Relaxed structures from a DFT study of BF3 adsorbed on hydroxylated wurtzite ZnO(10-10), with 3.0 terminal OH, 3.0 bridging OH and 3.0 H2O per nm²

They can include metastable forms and reference structures, such as a clean host or a free molecule. Learned potentials proposed many of the starting structures, and made any amorphous part.

A slab (BF3H32O80Zn64), relaxed in r2SCAN+rVV10 with the first 88 atoms held:
180
Lattice="12.9027 0 0 0 10.3924 0 0 0 31" pbc="T T F"
H 1.854 4.167 5.003
H 8.318 4.17 5.008
H 1.847 9.373 5
H 8.319 9.37 5.009
H 6.069 4.037 5.57
H 12.515 4.037 5.569
H 6.075 9.238 5.571
H 12.517 9.236 5.568
O 1.286 4.003 5.761
O 5.088 4.026 5.765
O 7.744 4.007 5.762
O 11.533 4.026 5.764
O 1.282 9.206 5.76
O 5.092 9.226 5.764
O 7.747 9.205 5.763
O 11.533 9.224 5.76
H 4.942 3.122 6.176
H 11.389 3.121 6.174
H 4.946 8.321 6.171
H 11.388 8.32 6.169
H 1.544 2.453 6.562
H 7.999 2.456 6.565
H 1.546 7.647 6.561
H 8.002 7.651 6.565
O 4.84 1.925 7.349
O 11.291 1.925 7.347
Zn 1.596 5.087 7.326
Zn 8.048 5.091 7.327
O 4.841 7.121 7.347
O 11.292 7.121 7.347
Zn 1.595 10.286 7.326
Zn 8.048 10.287 7.33
Zn 4.858 0.016 7.388
Zn 11.307 0.016 7.384
O 1.598 1.899 7.387
O 8.049 1.902 7.389
Zn 4.857 5.213 7.388
Zn 11.308 5.212 7.388
O 1.599 7.095 7.386
O 8.051 7.097 7.39
Zn 3.285 2.573 8.286
Zn 6.37 2.577 8.334
Zn 9.738 2.574 8.288
Zn 12.822 2.575 8.333
O 3.223 4.545 8.29
O 9.675 4.546 8.292
Zn 3.287 7.769 8.285
Zn 6.372 7.772 8.333
Zn 9.739 7.77 8.288
Zn 12.823 7.772 8.332
O 3.223 9.742 8.289
O 9.676 9.742 8.292
O 0.008 4.541 8.365
O 6.46 4.542 8.366
O 0.007 9.737 8.365
O 6.46 9.737 8.367
O 3.217 1.942 10.145
O 9.669 1.943 10.146
O 3.217 7.139 10.144
O 9.669 7.139 10.147
O 0 1.941 10.18
O 6.451 1.942 10.181
Zn 0.002 5.164 10.217
Zn 3.221 5.161 10.169
Zn 6.453 5.164 10.218
Zn 9.673 5.161 10.171
O 0 7.138 10.18
O 6.451 7.138 10.181
Zn 0.001 10.359 10.217
Zn 3.221 10.357 10.169
Zn 6.452 10.36 10.218
Zn 9.673 10.357 10.171
Zn 1.617 2.58 11.08
Zn 4.825 2.575 11.082
Zn 8.068 2.58 11.08
Zn 11.278 2.576 11.082
O 1.624 4.546 11.136
O 4.824 4.545 11.131
O 8.075 4.546 11.136
O 11.277 4.545 11.132
Zn 1.617 7.777 11.079
Zn 4.826 7.771 11.081
Zn 8.068 7.777 11.08
Zn 11.279 7.772 11.082
O 1.623 9.742 11.136
O 4.824 9.74 11.131
O 8.075 9.743 11.136
O 11.276 9.74 11.132
O 1.602 7.159 12.95
Zn 11.299 0.003 12.975
O 1.594 1.959 12.953
O 4.835 1.959 12.957
O 8.056 1.965 12.954
O 11.3 1.97 12.964
Zn 1.616 5.189 12.989
Zn 4.832 5.181 12.987
Zn 8.045 5.195 12.982
Zn 11.298 5.18 12.987
O 4.84 7.155 12.955
O 8.046 7.164 12.951
O 11.296 7.156 12.958
Zn 1.614 10.385 12.987
Zn 4.837 10.379 12.986
Zn 8.058 10.391 12.982
Zn 0.008 2.589 13.934
Zn 3.21 2.575 13.899
Zn 6.444 2.58 13.912
Zn 9.671 2.6 13.879
O 3.22 4.549 13.906
O 0.009 4.564 13.928
O 6.449 4.557 13.923
O 9.663 4.568 13.886
Zn 0.005 7.763 13.913
Zn 3.219 7.777 13.888
Zn 6.442 7.776 13.917
Zn 9.666 7.778 13.861
O 12.896 9.746 13.929
O 3.22 9.75 13.907
O 6.46 9.753 13.919
O 9.684 9.754 13.9
Zn 0.038 0.025 15.749
Zn 9.669 0.039 15.705
O 3.19 1.961 15.742
O 9.666 1.975 15.732
Zn 9.719 5.205 15.728
O 3.205 7.133 15.723
O 9.648 7.186 15.721
Zn 3.306 0.002 15.76
O 0 1.963 15.809
O 6.452 1.96 15.783
Zn 3.289 5.166 15.763
Zn 6.37 5.181 15.785
Zn 12.859 5.172 15.8
O 0.005 7.167 15.797
O 6.447 7.154 15.789
Zn 6.38 10.384 15.779
Zn 4.809 2.614 16.71
Zn 11.28 2.671 16.723
O 1.621 4.49 16.711
O 4.833 4.523 16.73
O 8.062 4.519 16.691
O 11.259 4.581 16.676
Zn 11.269 7.698 16.697
Zn 4.806 7.809 16.703
O 1.621 9.689 16.692
O 4.843 9.714 16.711
O 8.08 9.716 16.698
O 11.287 9.7 16.698
Zn 8.061 2.521 16.772
Zn 1.639 7.702 16.79
Zn 8.05 7.71 16.774
Zn 1.601 2.492 16.882
H 1.662 5.046 17.537
H 8.117 5.073 17.517
H 11.252 10.22 17.534
H 1.744 10.302 17.504
H 8.107 10.296 17.517
H 4.819 0.53 17.924
H 4.735 5.723 17.92
H 11.177 5.713 17.974
O 2.068 1.248 18.28
O 4.658 1.429 18.325
O 8.337 1.384 18.302
O 10.958 1.468 18.313
O 1.936 6.593 18.325
O 4.586 6.628 18.32
O 8.385 6.621 18.322
O 11.018 6.625 18.354
H 3.665 1.393 18.512
H 9.98 1.461 18.532
H 3.604 6.634 18.521
H 10.029 6.634 18.538
F 12.687 2.956 18.722
H 1.465 1.284 19.036
H 7.797 1.554 19.078
H 1.389 6.746 19.101
H 7.835 6.771 19.095
B 11.849 1.992 19.39
F 12.669 0.965 19.851
F 11.121 2.581 20.382
